Relaxed surfaces of YZrRu (Pnma)

Miller indices refer to the conventional cell with roughly a = 7.0 Å, b = 4.5 Å, c = 8.2 Å. A slab's termination, or an adsorbate's site, needn't be the most stable one. Unless it was free, the lattice is the bulk crystal's, which may come from another functional.

A (001) slab (8 Ru, 8 Y and 8 Zr atoms), relaxed in PBEsol:
24
Lattice="4.4969 0 0 0 6.9594 0 0 0 30.5025" pbc="T T F"
Y 1.124 3.317 7.715
Zr 3.373 6.056 8.455
Ru 3.373 1.603 8.589
Ru 1.124 5.302 9.742
Zr 1.124 0.936 9.828
Y 3.373 3.437 10.54
Y 3.373 6.902 11.769
Ru 1.124 1.917 12.511
Zr 1.124 4.505 12.55
Zr 3.373 2.543 13.831
Ru 3.373 5.097 13.93
Y 1.124 0.13 14.656
Y 1.124 3.61 15.846
Ru 3.373 1.617 16.573
Zr 3.373 6.023 16.671
Zr 1.124 1.025 17.952
Ru 1.124 5.397 17.991
Y 3.373 3.422 18.733
Y 3.373 6.917 19.963
Zr 1.124 4.416 20.675
Ru 1.124 1.823 20.761
Ru 3.373 5.082 21.913
Zr 3.373 2.576 22.048
Y 1.124 6.796 22.788

A (101) slab (8 Ru, 8 Y and 8 Zr atoms), relaxed in PBEsol with the first 12 atoms held:
24
Lattice="4.4969 0 0 0 10.7541 0 0 0 24.1832" pbc="T T F"
Zr 1.124 1.98 9.79
Ru 3.373 7.842 10.169
Zr 1.124 6.417 10.588
Ru 3.373 1.335 11.128
Y 3.373 4.168 11.076
Y 1.124 9.674 11.228
Y 3.373 7.331 12.956
Y 1.124 2.082 13.107
Ru 1.124 4.915 13.056
Zr 3.373 10.587 13.595
Ru 1.124 9.163 14.014
Zr 3.373 4.27 14.393
Y 3.373 2.784 7.636
Ru 1.124 0.426 7.874
Y 1.124 8.404 7.906
Zr 3.373 5.999 8.35
Ru 1.124 4.61 8.731
Zr 3.373 10.559 9.076
Zr 1.124 6.446 15.107
Ru 3.373 1.64 15.452
Zr 1.124 0.252 15.833
Ru 3.373 5.824 16.31
Y 3.373 8.601 16.277
Y 1.124 3.466 16.547

A (201) slab (16 Ru, 16 Y and 16 Zr atoms), relaxed in PBEsol:
48
Lattice="4.4969 0 0 0 17.813 0 0 0 27.2514" pbc="T T F"
Zr 1.124 3.418 7.761
Zr 3.373 7.19 7.887
Y 1.124 0.257 8.171
Y 1.124 9.964 8.185
Ru 1.124 5.799 8.497
Ru 3.373 2.105 8.77
Ru 1.124 12.766 8.964
Y 3.373 14.97 9.128
Ru 3.373 8.955 9.719
Y 3.373 4.784 9.895
Zr 3.373 11.744 9.883
Zr 1.124 7.472 10.325
Ru 1.124 16.443 10.453
Zr 3.373 0.132 10.62
Y 1.124 2.405 10.96
Zr 1.124 13.688 11.211
Y 1.124 10.431 11.733
Ru 1.124 5.086 11.853
Ru 3.373 12.541 12.386
Y 3.373 7.664 12.655
Y 3.373 15.335 12.878
Zr 1.124 17.543 12.902
Zr 3.373 4.157 13.021
Ru 3.373 1.205 13.112
Ru 1.124 9.061 14.14
Zr 1.124 6.109 14.231
Zr 3.373 10.536 14.35
Y 1.124 12.744 14.373
Y 1.124 2.602 14.597
Ru 1.124 15.538 14.865
Ru 3.373 5.18 15.398
Y 3.373 17.648 15.519
Zr 3.373 14.391 16.04
Y 3.373 7.861 16.292
Zr 1.124 10.134 16.632
Ru 3.373 11.636 16.799
Zr 3.373 2.794 16.926
Y 1.124 5.482 17.356
Zr 1.124 16.335 17.368
Ru 1.124 1.311 17.532
Y 1.124 13.109 18.124
Ru 3.373 15.313 18.287
Ru 1.124 8.161 18.481
Ru 3.373 4.467 18.755
Y 3.373 0.302 19.066
Y 3.373 10.009 19.08
Zr 1.124 3.076 19.365
Zr 3.373 6.848 19.491

A (010) slab (12 Ru, 12 Y and 12 Zr atoms), relaxed in PBEsol:
36
Lattice="6.9594 0 0 0 8.1986 0 0 0 26.5422" pbc="T T F"
Zr 2.588 4.834 7.635
Zr 6.068 7.464 7.635
Y 3.299 1.431 7.76
Y 6.779 2.668 7.76
Ru 5.089 4.998 7.98
Ru 1.609 7.3 7.98
Ru 5.397 0.808 9.656
Ru 1.917 3.291 9.656
Zr 0.994 0.568 9.905
Zr 4.474 3.531 9.905
Y 0.186 5.554 9.917
Y 3.666 6.744 9.917
Zr 2.49 4.68 12.133
Zr 5.97 7.618 12.133
Y 3.36 1.463 12.172
Y 6.84 2.636 12.172
Ru 5.055 4.876 12.244
Ru 1.575 7.422 12.244
Ru 5.384 0.777 14.298
Ru 1.904 3.323 14.298
Zr 0.989 0.581 14.409
Zr 4.469 3.519 14.409
Y 0.119 5.563 14.37
Y 3.599 6.735 14.37
Y 3.293 1.454 16.625
Y 6.773 2.645 16.625
Zr 2.485 4.667 16.638
Zr 5.965 7.631 16.638
Ru 5.042 4.907 16.886
Ru 1.563 7.39 16.886
Ru 5.35 0.898 18.562
Ru 1.87 3.201 18.562
Y 0.181 5.53 18.782
Y 3.66 6.768 18.782
Zr 0.891 0.735 18.907
Zr 4.371 3.365 18.907

A (112) slab (16 Ru, 16 Y and 16 Zr atoms), relaxed in PBEsol:
48
Lattice="8.2858 0 0 -3.4048 11.1481 0 0 0 25.2847" pbc="T T F"
Zr 7.476 2.157 7.781
Y -0.555 10.392 8.066
Ru 5.833 0.217 8.18
Y 1.424 4.494 8.256
Zr 4.957 5.78 8.324
Ru -2.519 8.282 8.318
Y 2.686 8.204 8.551
Y 4.332 2.444 8.892
Zr -0.467 7.057 8.919
Ru 1.275 1.596 9.098
Ru 6.878 4.43 9.289
Zr 4.629 10.555 9.254
Ru 2.957 5.689 10.138
Zr 1.655 10.804 10.506
Ru -0.177 8.831 10.788
Y 7.237 2.034 11.025
Y 5.356 7.743 11.014
Zr 2.141 3.161 11.133
Zr 5.061 4.55 11.259
Y -1.523 11.13 11.609
Y -0.076 5.505 11.651
Zr 2.077 7.883 11.778
Ru 3.792 10.042 11.76
Ru 4.31 2.061 11.978
Ru 0.571 3.057 13.307
Ru 5.97 6.225 13.524
Zr -0.601 8.384 13.507
Y 1.553 10.762 13.633
Y 2.999 5.137 13.676
Zr 8.106 0.569 14.026
Zr 2.74 1.958 14.152
Y 5.93 3.085 14.26
Y 4.406 8.523 14.271
Ru 1.654 7.436 14.496
Zr -0.179 5.463 14.779
Ru -1.48 10.577 15.146
Ru 6.289 0.688 15.996
Zr 5.133 5.711 16.031
Ru 3.606 3.522 16.187
Y 0.549 2.675 16.393
Zr 1.943 9.21 16.366
Y -1.209 8.063 16.734
Y 3.457 0.624 17.029
Ru 3.996 7.985 16.967
Zr 4.805 10.486 16.961
Ru -0.952 4.901 17.105
Y 2.031 5.875 17.218
Zr 5.691 2.961 17.503

A (102) slab (12 Ru, 12 Y and 12 Zr atoms), relaxed in PBEsol with the first 15 atoms held:
36
Lattice="4.4969 0 0 0 16.154 0 0 0 26.6044" pbc="T T F"
Ru 1.124 4.088 11.182
Y 1.124 13.978 11.425
Zr 1.124 10.692 11.89
Y 1.124 1.429 12.161
Zr 1.124 6.24 12.594
Zr 3.373 3.918 12.657
Y 3.373 8.728 13.09
Zr 3.373 15.619 13.361
Y 3.373 12.333 13.826
Ru 3.373 6.07 14.069
Ru 1.124 14.411 14.224
Ru 3.373 1.743 14.559
Ru 1.124 10.084 14.714
Y 1.124 3.821 14.957
Zr 1.124 0.535 15.422
Ru 1.124 14.261 7.922
Y 1.124 11.716 8.816
Zr 1.124 0.215 9.109
Zr 3.373 14.16 9.165
Y 3.373 2.835 9.674
Zr 3.373 9.46 9.884
Y 3.373 6.273 10.322
Ru 3.373 0.179 10.6
Ru 1.124 8.374 10.834
Ru 3.373 11.809 10.818
Y 1.124 7.432 15.698
Zr 3.373 9.844 16.172
Zr 1.124 12.176 16.156
Y 3.373 14.61 16.629
Zr 3.373 5.58 16.851
Y 3.373 2.374 17.396
Ru 3.373 11.936 17.493
Ru 1.124 4.419 17.586
Ru 3.373 7.849 18.078
Y 1.124 9.828 18.517
Zr 1.124 6.54 18.903
